Relaxed structures from a DFT study of the Σ9 (221)[1-10] symmetric tilt grain boundary in rock-salt TiN

They can include metastable forms and reference structures, such as a clean host or a free molecule. Learned potentials proposed many of the starting structures, and made any amorphous part.

The boundary's supercell (136 N and 136 Ti atoms), relaxed in r2SCAN:
272
Lattice="5.9852 8.9778 0 -5.9852 8.9778 0 0 0 25.1894" pbc="T T T"
Ti 0.007 0.502 0.429
N -1.506 4.999 0.438
N 1.507 4.993 0.446
Ti 0.007 9.479 0.429
N -1.506 13.977 0.438
N 1.507 13.97 0.446
Ti -2.994 9.481 0.454
Ti 2.991 9.481 0.454
Ti -1.493 3.016 1.149
Ti -1.493 11.994 1.149
Ti 1.504 3 1.171
N -2.999 7.484 1.162
N -0.001 7.485 1.165
N 2.986 7.484 1.163
Ti 1.504 11.978 1.171
N -0.001 16.463 1.165
Ti 0.001 5.459 1.787
N -4.488 9.976 1.84
N -1.494 9.974 1.844
N 1.497 9.976 1.841
N 4.491 9.974 1.844
Ti 0.001 14.436 1.788
Ti -2.986 5.512 1.92
Ti 3 5.512 1.919
N 0.025 3.488 2.57
Ti -4.473 7.984 2.635
Ti -1.527 7.965 2.603
Ti 1.512 7.984 2.635
Ti 4.459 7.965 2.603
N -3.001 12.486 2.567
N 0.024 12.465 2.57
N 2.984 12.487 2.566
Ti -0.059 1.482 3.193
N -1.437 5.977 3.246
Ti -2.939 10.514 3.193
Ti -0.059 10.459 3.193
Ti 3.046 10.514 3.193
N -1.437 14.955 3.247
N 1.443 6.001 3.262
N 1.443 14.978 3.262
Ti -1.503 3.913 3.959
Ti 1.534 4.14 3.97
N -0.002 8.496 3.988
N -3.017 8.581 3.953
N 2.968 8.581 3.953
Ti -1.503 12.891 3.96
Ti 1.534 13.118 3.971
N -0.002 17.475 3.988
Ti -0.05 6.417 4.525
Ti -0.05 15.394 4.525
N -1.493 10.97 4.641
N 4.493 10.97 4.641
N 0.016 4.528 5.31
Ti -1.516 9.091 5.263
Ti 4.47 9.091 5.263
N 0.016 13.506 5.31
N -2.977 4.527 5.354
N 3.008 4.527 5.355
Ti -4.508 9.089 5.401
Ti 1.477 9.089 5.401
N -4.487 10.968 6.024
N 1.499 10.968 6.024
Ti -3.045 6.414 6.141
Ti 2.94 6.414 6.141
Ti 1.488 3.91 6.704
Ti -1.459 4.136 6.693
N -2.995 8.494 6.676
N 2.99 8.494 6.676
N -0.026 8.578 6.711
Ti 1.488 12.888 6.705
Ti -1.459 13.114 6.693
N -0.026 17.555 6.711
N -1.552 5.997 7.403
N 1.554 5.973 7.419
N -1.552 14.975 7.403
N 1.554 14.951 7.419
Ti 0.052 1.532 7.471
Ti -3.053 10.456 7.472
Ti 0.053 10.511 7.472
Ti 2.932 10.456 7.472
Ti -1.482 7.98 8.028
Ti 4.503 7.981 8.028
N -0.01 3.505 8.098
Ti -4.522 7.962 8.062
Ti 1.464 7.962 8.062
N -2.969 12.462 8.094
N -0.01 12.483 8.098
N 3.015 12.462 8.094
Ti 0.006 5.509 8.745
Ti 0.006 14.487 8.745
N -4.488 9.971 8.82
N -1.497 9.973 8.824
N 1.497 9.971 8.82
N 4.488 9.973 8.824
Ti -2.993 5.455 8.877
Ti 2.992 5.455 8.877
Ti -1.491 2.996 9.494
Ti 1.497 3.012 9.515
N -2.996 7.482 9.499
N -0.009 7.481 9.502
N 2.989 7.482 9.499
Ti -1.49 11.975 9.494
Ti 1.498 11.99 9.515
N -0.009 16.459 9.502
Ti -0.004 0.5 10.21
N -1.488 4.989 10.218
N 1.484 4.995 10.227
Ti -2.988 9.476 10.235
Ti -0.004 9.477 10.21
Ti 2.997 9.476 10.235
N -1.488 13.967 10.218
N 1.484 13.973 10.227
N -0.001 2.496 10.931
Ti -4.485 6.988 10.917
Ti -1.496 6.989 10.917
Ti 1.499 6.988 10.917
Ti 4.489 6.989 10.917
N -2.992 11.474 10.926
N -0.001 11.474 10.931
N 2.994 11.474 10.926
Ti -0.009 4.505 11.6
N -4.49 8.976 11.63
N -1.497 8.976 11.63
N 1.495 8.976 11.63
N 4.488 8.976 11.629
Ti -0.009 13.483 11.6
Ti -2.986 13.447 11.659
Ti 2.999 13.447 11.659
N -2.993 6.478 12.328
N -0.003 6.478 12.333
N 2.992 6.478 12.328
Ti -4.495 10.964 12.342
Ti -1.499 10.963 12.342
Ti 1.491 10.964 12.342
Ti 4.486 10.963 12.342
N -0.003 15.455 12.333
N -1.507 3.985 13.041
N 1.506 3.979 13.032
Ti -2.991 8.474 13.049
Ti -0.007 8.477 13.024
Ti 2.994 8.474 13.049
N -1.507 12.963 13.041
N 1.506 12.957 13.032
Ti -0.007 17.454 13.024
Ti 1.493 5.962 13.744
Ti 1.493 14.94 13.744
N 0.001 1.492 13.76
Ti -1.504 5.978 13.765
N -2.986 10.471 13.757
N 0.001 10.47 13.76
N 2.999 10.471 13.757
Ti -1.504 14.955 13.765
Ti -0.001 3.519 14.382
N -4.491 7.981 14.439
N -1.497 7.98 14.435
N 1.494 7.981 14.439
N 4.488 7.98 14.435
Ti -0.001 12.497 14.382
Ti -3 12.443 14.514
Ti 2.986 12.443 14.514
N -2.984 5.469 15.161
N -0.024 5.49 15.165
N 3.001 5.469 15.161
Ti -4.459 9.991 15.197
Ti -1.512 9.972 15.23
Ti 1.527 9.991 15.198
Ti 4.473 9.972 15.23
N -0.025 14.468 15.165
N 1.437 3.001 15.841
Ti -3.046 7.442 15.788
Ti 2.939 7.442 15.787
Ti 0.059 7.496 15.787
N 1.437 11.979 15.841
Ti 0.059 16.474 15.788
N -1.443 2.977 15.856
N -1.443 11.955 15.857
N -2.968 9.375 16.548
N 3.017 9.375 16.547
N 0.002 0.481 16.582
Ti -1.534 4.838 16.565
Ti 1.503 5.065 16.555
N 0.002 9.459 16.582
Ti -1.534 13.816 16.565
Ti 1.503 14.042 16.554
Ti 0.05 2.561 17.119
Ti 0.05 11.539 17.119
N -4.493 6.985 17.236
N 1.493 6.985 17.236
N -0.016 4.45 17.905
Ti -4.47 8.864 17.858
Ti 1.516 8.864 17.857
N -3.008 13.429 17.949
N -0.016 13.428 17.905
N 2.977 13.429 17.949
Ti -1.477 8.866 17.996
Ti 4.508 8.866 17.996
N -1.499 6.988 18.619
N 4.487 6.988 18.619
Ti -2.94 11.542 18.735
Ti 3.045 11.542 18.736
N 0.026 0.4 19.305
Ti 1.459 4.842 19.288
Ti -1.488 5.068 19.299
N 0.026 9.378 19.306
N -2.99 9.462 19.271
N 2.995 9.462 19.271
Ti 1.459 13.819 19.288
Ti -1.488 14.046 19.299
N -1.554 3.004 20.013
N 1.552 2.98 19.998
N -1.554 11.982 20.013
N 1.552 11.958 19.998
Ti -0.053 7.445 20.066
Ti -2.932 7.499 20.067
Ti 3.053 7.5 20.067
Ti -0.052 16.423 20.066
Ti -4.503 9.975 20.623
Ti 1.482 9.975 20.623
N -3.015 5.493 20.689
N 0.01 5.472 20.692
N 2.97 5.494 20.689
Ti -1.464 9.994 20.657
Ti 4.522 9.994 20.656
N 0.01 14.45 20.692
Ti -0.006 3.469 21.34
Ti -0.006 12.446 21.339
N -4.488 7.983 21.419
N -1.497 7.985 21.415
N 1.497 7.983 21.419
N 4.488 7.985 21.415
Ti -2.992 12.5 21.472
Ti 2.993 12.5 21.472
N 0.009 1.497 22.097
Ti -1.498 5.965 22.11
Ti 1.49 5.981 22.089
N -2.989 10.474 22.094
N 0.009 10.475 22.097
N 2.996 10.474 22.094
Ti -1.497 14.943 22.11
Ti 1.491 14.959 22.089
N -1.484 3.983 22.822
N 1.488 3.989 22.813
Ti -2.997 8.48 22.83
Ti 0.004 8.478 22.805
Ti 2.988 8.48 22.83
N -1.484 12.961 22.821
N 1.488 12.967 22.813
Ti 0.004 17.456 22.805
N -2.994 6.481 23.52
N 0.001 6.481 23.526
N 2.992 6.481 23.52
Ti -4.489 10.966 23.512
Ti -1.499 10.968 23.512
Ti 1.496 10.966 23.512
Ti 4.485 10.968 23.512
N 0.001 15.459 23.526
Ti 0.009 4.473 24.195
N -4.488 8.98 24.224
N -1.495 8.98 24.224
N 1.497 8.98 24.224
N 4.49 8.98 24.224
Ti 0.009 13.451 24.195
Ti -2.999 4.509 24.254
Ti 2.986 4.509 24.254
N 0.003 2.5 24.928
Ti -4.486 6.993 24.936
Ti -1.491 6.991 24.936
Ti 1.499 6.993 24.936
Ti 4.495 6.992 24.936
N -2.992 11.478 24.923
N 0.003 11.478 24.928
N 2.993 11.478 24.923

The cleaved cell (68 N and 68 Ti atoms, net moment 2.1 μB), relaxed in r2SCAN:
136
Lattice="5.9852 0 0 0 8.9778 0 0 0 38.1894" pbc="T T F"
N 3.041 4.606 6.678
Ti 1.454 0.086 6.761
N 1.498 1.938 7.222
Ti 2.915 6.394 7.363
Ti 1.635 3.842 7.822
N 2.946 8.467 7.827
Ti 4.394 4.095 7.944
N 0.043 8.594 7.9
Ti 2.954 1.431 8.635
Ti 0.012 1.536 8.637
N 1.531 5.963 8.583
N 4.436 5.982 8.585
N 0.015 3.532 9.218
Ti 4.506 8.029 9.151
N 3.001 3.489 9.257
Ti 1.46 7.941 9.34
Ti 0.013 5.501 9.901
N 1.5 1.019 10.001
N 4.496 0.991 9.983
Ti 2.987 5.487 10.077
Ti 1.492 3.032 10.667
Ti 4.502 2.99 10.66
N 2.997 7.494 10.678
N 5.962 7.478 10.676
Ti 0.002 0.499 11.373
Ti 3.016 0.505 11.413
N 1.479 4.994 11.398
N 4.5 4.989 11.39
N 0 2.501 12.099
N 2.995 2.498 12.098
Ti 1.5 6.977 12.092
Ti 4.496 7.002 12.055
N 1.497 0.005 12.799
N 4.491 0.003 12.803
Ti 2.998 4.468 12.827
Ti 5.981 4.519 12.779
Ti 1.493 1.999 13.518
Ti 4.49 1.993 13.516
N 2.998 6.486 13.5
N 5.98 6.485 13.504
N 1.506 3.987 14.201
N 4.481 3.992 14.208
Ti 2.991 8.481 14.227
Ti 5.977 8.481 14.193
N 0.004 1.497 14.925
N 3.003 1.499 14.921
Ti 1.495 5.963 14.919
Ti 4.482 5.985 14.938
Ti 0.001 3.523 15.548
N 1.496 7.986 15.607
N 4.489 7.984 15.606
Ti 2.983 3.47 15.677
N 3.004 5.473 16.331
N 5.958 5.495 16.335
Ti 1.53 1.019 16.364
Ti 4.473 0.998 16.399
N 1.439 3.006 17.012
N 4.546 2.982 17.025
Ti 2.94 7.448 16.955
Ti 0.061 7.504 16.953
N 3.021 0.403 17.718
Ti 4.45 4.843 17.732
Ti 1.502 5.078 17.721
N 0.003 0.488 17.75
Ti 0.054 2.566 18.283
N 1.491 6.99 18.405
Ti 1.518 8.87 19.024
N 2.976 4.456 19.118
N 5.969 4.456 19.071
Ti 4.511 8.87 19.165
N 4.483 6.99 19.784
Ti 3.047 2.566 19.906
N 2.996 0.488 20.439
N 0.028 0.403 20.471
Ti 1.457 4.843 20.458
Ti 4.495 5.078 20.468
N 1.553 2.982 21.164
N 4.432 3.006 21.177
Ti 5.932 7.448 21.235
Ti 3.054 7.504 21.237
Ti 1.481 0.998 21.79
Ti 4.522 1.019 21.826
N 0.011 5.473 21.858
N 2.966 5.495 21.854
Ti 5.976 3.47 22.513
Ti 2.994 3.523 22.641
N 1.496 7.984 22.584
N 4.488 7.986 22.582
N 0.011 1.499 23.269
N 2.996 1.497 23.264
Ti 1.49 5.985 23.251
Ti 4.487 5.963 23.27
N 1.488 3.992 23.981
N 4.498 3.987 23.988
Ti 2.985 8.481 23.997
Ti 5.983 8.481 23.963
Ti 1.498 1.993 24.673
Ti 4.486 1.999 24.672
N 0.005 6.486 24.69
N 2.987 6.485 24.685
N 1.499 0.003 25.387
N 4.49 0.005 25.39
Ti 0.006 4.468 25.362
Ti 2.989 4.519 25.41
N 0.003 2.498 26.091
N 2.992 2.501 26.09
Ti 1.504 7.002 26.134
Ti 4.492 6.977 26.097
Ti 0.023 0.505 26.776
Ti 2.994 0.499 26.817
N 1.508 4.989 26.799
N 4.471 4.994 26.791
Ti 1.51 2.99 27.53
Ti 4.484 3.032 27.522
N 0.005 7.494 27.511
N 2.969 7.478 27.514
Ti 5.979 5.487 28.112
N 1.503 0.991 28.206
N 4.493 1.019 28.189
Ti 3.006 5.501 28.289
Ti 4.452 7.941 28.85
N 0.009 3.489 28.933
N 3.008 3.532 28.971
Ti 1.514 8.029 29.038
Ti 5.946 1.431 29.554
Ti 3.005 1.536 29.552
N 1.444 5.982 29.604
N 4.523 5.963 29.607
Ti 1.402 4.095 30.245
N 3.036 8.594 30.29
Ti 4.628 3.842 30.367
N 5.939 8.467 30.363
Ti 5.908 6.394 30.827
N 4.49 1.938 30.968
Ti 4.447 0.086 31.428
N 0.048 4.606 31.512

The cleaved cell (68 N and 68 Ti atoms, net moment 1.4 μB), relaxed in r2SCAN:
136
Lattice="5.9852 0 0 0 8.9778 0 0 0 38.1894" pbc="T T F"
N 2.994 0.724 5.962
Ti 2.994 2.553 6.717
Ti 1.575 0.212 7.202
Ti 4.41 0.211 7.203
N 2.993 4.51 7.231
N 1.51 2.051 7.871
N 4.477 2.051 7.869
Ti 2.995 6.285 8.065
N 2.991 8.412 8.46
N 0 8.544 8.475
Ti 1.57 3.959 8.686
Ti 4.417 3.959 8.688
Ti 0 1.58 9.22
N 1.539 5.953 9.284
N 4.45 5.954 9.281
Ti 2.993 1.436 9.351
Ti 1.45 7.969 9.869
Ti 4.533 7.968 9.874
N 0.002 3.504 10.007
N 2.993 3.482 10.021
Ti 0 5.501 10.582
N 1.477 0.977 10.68
N 4.509 0.977 10.681
Ti 2.993 5.487 10.814
N 0.002 7.468 11.347
Ti 1.487 2.978 11.408
Ti 4.5 2.978 11.403
N 2.993 7.483 11.356
Ti 2.993 0.455 12.101
Ti 5.985 0.476 12.06
N 1.482 4.977 12.103
N 4.503 4.977 12.103
N 0.001 2.476 12.805
N 2.992 2.47 12.805
Ti 1.498 6.972 12.786
Ti 4.49 6.972 12.782
Ti 2.996 4.454 13.549
Ti 5.983 4.5 13.478
N 1.493 8.963 13.495
N 4.492 8.959 13.498
Ti 1.496 1.973 14.218
Ti 4.485 1.971 14.21
N 2.992 6.467 14.199
N 5.982 6.469 14.207
N 1.505 3.965 14.909
N 4.48 3.971 14.918
Ti 2.997 8.466 14.908
Ti 5.98 8.46 14.884
N 0.002 1.476 15.628
N 3 1.477 15.629
Ti 1.494 5.944 15.623
Ti 4.482 5.964 15.639
Ti 5.984 3.505 16.26
N 1.496 7.969 16.309
N 4.489 7.964 16.304
Ti 2.983 3.447 16.391
N 3.002 5.452 17.035
N 5.96 5.475 17.038
Ti 1.527 0.996 17.072
Ti 4.47 0.975 17.104
N 1.435 2.983 17.718
N 4.543 2.961 17.73
Ti 2.938 7.429 17.657
Ti 0.058 7.483 17.655
N 3.018 0.382 18.421
Ti 4.449 4.826 18.441
Ti 1.503 5.056 18.431
N 0.001 0.465 18.454
Ti 0.049 2.546 18.992
N 1.493 6.973 19.098
Ti 1.514 8.846 19.73
N 2.972 4.429 19.827
N 5.971 4.433 19.779
Ti 4.509 8.842 19.869
N 4.481 6.96 20.491
Ti 3.047 2.538 20.61
N 2.995 0.457 21.144
N 0.026 0.374 21.174
Ti 1.456 4.809 21.17
Ti 4.494 5.046 21.175
N 1.553 2.951 21.876
N 4.43 2.975 21.886
Ti 5.932 7.413 21.943
Ti 3.052 7.475 21.938
Ti 1.478 0.966 22.49
Ti 4.523 0.987 22.528
N 0.009 5.44 22.565
N 2.967 5.459 22.568
Ti 5.974 3.44 23.227
N 1.5 7.951 23.287
N 4.485 7.955 23.285
Ti 2.992 3.478 23.363
N 0.008 1.469 23.979
N 2.995 1.472 23.97
Ti 1.489 5.948 23.95
Ti 4.488 5.933 23.97
Ti 0 8.451 24.645
N 1.489 3.961 24.699
N 4.496 3.954 24.706
Ti 2.987 8.484 24.704
Ti 1.494 1.964 25.398
Ti 4.489 1.964 25.398
N 0 6.446 25.388
N 2.989 6.446 25.394
Ti 0.004 4.402 26.081
Ti 2.992 4.451 26.144
N 1.511 8.949 26.08
N 4.472 8.953 26.081
N 0 2.482 26.832
N 2.992 2.468 26.834
Ti 1.505 6.959 26.801
Ti 4.48 6.962 26.795
Ti 0.002 0.494 27.37
N 1.515 4.954 27.507
N 4.471 4.955 27.508
Ti 2.993 0.501 27.606
N 2.993 7.481 28.183
N 5.984 7.459 28.17
Ti 1.542 2.966 28.323
Ti 4.442 2.964 28.321
Ti 0.001 5.409 28.833
N 1.455 0.953 28.909
N 4.53 0.952 28.908
Ti 2.99 5.56 28.97
Ti 1.423 7.937 29.499
Ti 4.56 7.938 29.496
N 5.984 3.41 29.731
N 2.993 3.546 29.716
Ti 5.984 1.283 30.129
N 1.48 6.028 30.32
N 4.507 6.025 30.316
Ti 1.417 4.186 30.984
Ti 4.569 4.184 30.986
N 5.983 8.485 30.958
Ti 0 6.528 31.473
N 5.983 4.704 32.228
